Relaxed structures from a DFT study of NiCp2 adsorbed on bare Rh(111)

They can include metastable forms and reference structures, such as a clean host or a free molecule. Learned potentials proposed many of the starting structures, and made any amorphous part.

A slab (C10H10NiRh64, net moment 4.3 μB), relaxed in r2SCAN+rVV10 with the first 32 atoms held:
85
Lattice="10.7142 0 0 -5.3571 9.2788 0 0 0 27" pbc="T T F"
Rh 0 1.546 5
Rh 2.679 1.546 5
Rh 5.357 1.546 5
Rh 8.036 1.546 5
Rh -1.339 3.866 5
Rh 1.339 3.866 5
Rh 4.018 3.866 5
Rh 6.696 3.866 5
Rh -2.679 6.186 5
Rh 0 6.186 5
Rh 2.679 6.186 5
Rh 5.357 6.186 5
Rh -4.018 8.506 5
Rh -1.339 8.506 5
Rh 1.339 8.506 5
Rh 4.018 8.506 5
Rh 1.339 0.773 7.187
Rh 4.018 0.773 7.187
Rh 6.696 0.773 7.187
Rh 9.375 0.773 7.187
Rh 0 3.093 7.187
Rh 2.679 3.093 7.187
Rh 5.357 3.093 7.187
Rh 8.036 3.093 7.187
Rh -1.339 5.413 7.187
Rh 1.339 5.413 7.187
Rh 4.018 5.413 7.187
Rh 6.696 5.413 7.187
Rh -2.679 7.732 7.187
Rh 0 7.732 7.187
Rh 2.679 7.732 7.187
Rh 5.357 7.732 7.187
Rh 10.713 -0.001 9.341
Rh 1.347 2.311 9.336
Rh 6.687 2.317 9.329
Rh 9.372 2.32 9.338
Rh -2.684 4.649 9.336
Rh 2.674 4.638 9.347
Rh -4.012 6.963 9.346
Rh 4.016 6.956 9.326
Rh 2.687 0.012 9.368
Rh 4.01 2.328 9.37
Rh 5.341 4.634 9.357
Rh 0.001 4.662 9.361
Rh -1.324 6.966 9.36
Rh 1.333 6.962 9.373
Rh -0.006 9.277 9.36
Rh 2.656 9.267 9.369
Rh -0.014 1.536 11.495
Rh 5.382 1.563 11.473
Rh 8.048 1.56 11.491
Rh 1.256 3.821 11.451
Rh -1.363 3.856 11.491
Rh 6.712 3.879 11.488
Rh -2.702 6.174 11.491
Rh 2.725 6.221 11.472
Rh 5.375 6.206 11.494
Rh -4.034 8.512 11.495
Rh -1.36 8.504 11.542
Rh 4.028 8.511 11.494
Rh 2.661 1.579 11.615
Rh 4.05 3.874 11.693
Rh 0.017 6.146 11.729
Rh 1.351 8.525 11.704
Ni 2.348 4.812 13.367
C -0.965 8.202 13.582
C 3.014 2.15 13.657
H 5.225 2.592 13.712
C 4.221 3.022 13.663
C -0.726 6.752 13.658
C 1.371 7.837 13.742
C 0.36 8.843 13.663
C 0.692 6.524 13.759
H 3.124 1.104 13.948
H 5.857 0.577 14.018
H -1.473 6.067 14.041
H -1.81 8.605 14.135
H 2.353 7.981 14.173
C 2.016 2.9 14.43
H 1.05 5.712 14.412
C 3.925 4.16 14.532
H 1.018 2.531 14.628
H 4.668 4.88 14.846
C 2.64 3.965 15.126
H 2.22 4.526 15.951

The free adsorbate (C10H10Ni, net moment 2 μB), relaxed in r2SCAN+rVV10:
21
C10H10Ni
Ni 0 0 -0.001
C 0.272 -2.098 0.475
C 0.526 -1.897 -0.908
C 1.624 -1.003 -1.028
C 2.049 -0.652 0.281
C 1.213 -1.328 1.21
H -0.51 -2.712 0.893
H -0.029 -2.332 -1.725
H 2.049 -0.64 -1.951
H 2.852 0.025 0.527
H 1.271 -1.255 2.285
C -0.31 2.068 -0.575
C -0.462 1.945 0.832
C -1.547 1.062 1.081
C -2.065 0.64 -0.172
C -1.301 1.261 -1.196
H 0.439 2.656 -1.082
H 0.15 2.424 1.581
H -1.903 0.753 2.052
H -2.884 -0.048 -0.321
H -1.436 1.129 -2.258

A slab (C10H10NiRh64), relaxed in rev-vdW-DF2 with the first 32 atoms held:
85
Lattice="10.7806 0 0 -5.3903 9.3363 0 0 0 27.1674" pbc="T T F"
Rh 0 1.556 5.031
Rh 2.696 1.556 5.031
Rh 5.39 1.556 5.031
Rh 8.086 1.556 5.031
Rh -1.347 3.89 5.031
Rh 1.347 3.89 5.031
Rh 4.043 3.89 5.031
Rh 6.737 3.89 5.031
Rh -2.696 6.224 5.031
Rh 0 6.224 5.031
Rh 2.696 6.224 5.031
Rh 5.39 6.224 5.031
Rh -4.043 8.559 5.031
Rh -1.347 8.559 5.031
Rh 1.347 8.559 5.031
Rh 4.043 8.559 5.031
Rh 1.347 0.778 7.232
Rh 4.043 0.778 7.232
Rh 6.737 0.778 7.232
Rh 9.433 0.778 7.232
Rh 0 3.112 7.232
Rh 2.696 3.112 7.232
Rh 5.39 3.112 7.232
Rh 8.086 3.112 7.232
Rh -1.347 5.447 7.232
Rh 1.347 5.447 7.232
Rh 4.043 5.447 7.232
Rh 6.738 5.447 7.232
Rh -2.696 7.78 7.232
Rh 0 7.78 7.232
Rh 2.696 7.78 7.232
Rh 5.39 7.78 7.232
Rh -0.001 0 9.39
Rh 2.705 0.011 9.419
Rh -1.348 2.335 9.386
Rh 1.356 2.324 9.39
Rh 4.036 2.342 9.425
Rh 6.732 2.331 9.38
Rh -2.699 4.678 9.386
Rh 0.002 4.691 9.415
Rh 2.691 4.664 9.4
Rh 5.374 4.661 9.408
Rh -4.036 7.007 9.394
Rh -1.332 7.01 9.413
Rh 1.341 7.005 9.43
Rh 4.04 6.999 9.384
Rh -0.006 9.334 9.412
Rh 2.673 9.324 9.422
Rh 5.422 1.574 11.534
Rh 1.264 3.844 11.517
Rh 6.755 3.902 11.549
Rh 2.746 6.254 11.54
Rh -0.016 1.547 11.556
Rh 8.096 1.57 11.552
Rh -1.374 3.883 11.551
Rh -2.719 6.215 11.552
Rh 5.406 6.243 11.555
Rh -4.057 8.565 11.557
Rh -1.367 8.557 11.604
Rh 4.055 8.564 11.555
Rh 2.678 1.592 11.673
Rh 4.072 3.9 11.754
Rh 0.019 6.183 11.791
Rh 1.363 8.577 11.759
Ni 2.35 4.843 13.452
C 3.032 2.156 13.726
C 4.238 3.037 13.734
C -0.718 6.799 13.729
C -0.962 8.253 13.652
C 0.365 8.9 13.729
H 5.25 2.607 13.788
C 0.706 6.576 13.834
C 1.382 7.893 13.81
H 3.15 1.105 14.025
H 5.893 0.583 14.09
H -1.467 6.11 14.123
H 2.369 8.044 14.247
H -1.813 8.659 14.207
C 2.026 2.902 14.5
H 1.068 5.764 14.499
C 3.932 4.178 14.603
H 1.023 2.524 14.696
H 4.678 4.904 14.924
C 2.643 3.972 15.203
H 2.225 4.516 16.051

A slab (C10H10NiRh64), relaxed in vdW-DF2 with the first 32 atoms held:
85
Lattice="11.1738 0 0 -5.5869 9.6768 0 0 0 28.1583" pbc="T T F"
Rh 0 1.612 5.215
Rh 2.794 1.612 5.215
Rh 5.587 1.612 5.215
Rh 8.381 1.612 5.215
Rh -1.396 4.032 5.215
Rh 1.396 4.032 5.215
Rh 4.19 4.032 5.215
Rh 6.983 4.032 5.215
Rh -2.794 6.451 5.215
Rh 0 6.451 5.215
Rh 2.794 6.451 5.215
Rh 5.587 6.451 5.215
Rh -4.19 8.871 5.215
Rh -1.396 8.871 5.215
Rh 1.396 8.871 5.215
Rh 4.19 8.871 5.215
Rh 1.396 0.806 7.495
Rh 4.19 0.806 7.495
Rh 6.983 0.806 7.495
Rh 9.777 0.806 7.495
Rh 0 3.226 7.495
Rh 2.794 3.226 7.495
Rh 5.587 3.226 7.495
Rh 8.381 3.226 7.495
Rh -1.396 5.645 7.495
Rh 1.396 5.645 7.495
Rh 4.19 5.645 7.495
Rh 6.983 5.645 7.495
Rh -2.794 8.064 7.495
Rh 0 8.064 7.495
Rh 2.794 8.064 7.495
Rh 5.587 8.064 7.495
Rh 11.162 0.005 9.733
Rh -1.4 2.424 9.726
Rh 1.393 2.429 9.742
Rh 4.185 2.416 9.724
Rh 6.978 2.414 9.72
Rh -2.789 4.851 9.73
Rh 2.782 4.851 9.727
Rh 5.581 4.85 9.722
Rh 4.169 7.259 9.747
Rh 6.979 7.262 9.726
Rh 0.003 4.865 9.753
Rh -1.381 7.268 9.759
Rh 1.388 7.263 9.781
Rh -2.776 9.671 9.765
Rh -0.006 9.663 9.76
Rh 2.762 9.662 9.77
Rh 5.589 1.666 11.945
Rh -0.019 1.618 11.984
Rh 2.762 1.63 11.967
Rh 8.393 1.633 11.967
Rh -1.405 4.037 11.977
Rh 1.351 4.02 12.009
Rh 4.245 4.008 11.96
Rh 6.991 4.04 11.975
Rh -2.845 6.434 11.957
Rh 2.827 6.401 12.04
Rh 5.589 6.461 11.977
Rh -4.23 8.882 11.975
Rh 4.186 8.869 11.986
Rh -0.019 6.457 12.086
Rh -1.461 8.901 12.168
Rh 1.409 8.9 12.181
Ni 2.882 4.549 13.942
C -0.032 7.133 14.21
C -1.234 7.978 14.288
C 1.117 8.059 14.295
C -0.841 9.35 14.319
C 0.632 9.399 14.327
H -2.203 7.605 14.587
H 2.104 7.757 14.606
H 4.127 0.486 14.671
H 6.783 0.578 14.666
H -0.005 6.161 14.688
H 2.364 2.045 15.349
H 4.916 2.96 15.298
C 2.685 3.057 15.538
C 4.033 3.54 15.515
C 1.826 4.161 15.848
C 4.006 4.941 15.805
H 4.863 5.595 15.849
H 0.752 4.116 15.938
C 2.643 5.319 16.019
H 2.295 6.305 16.278
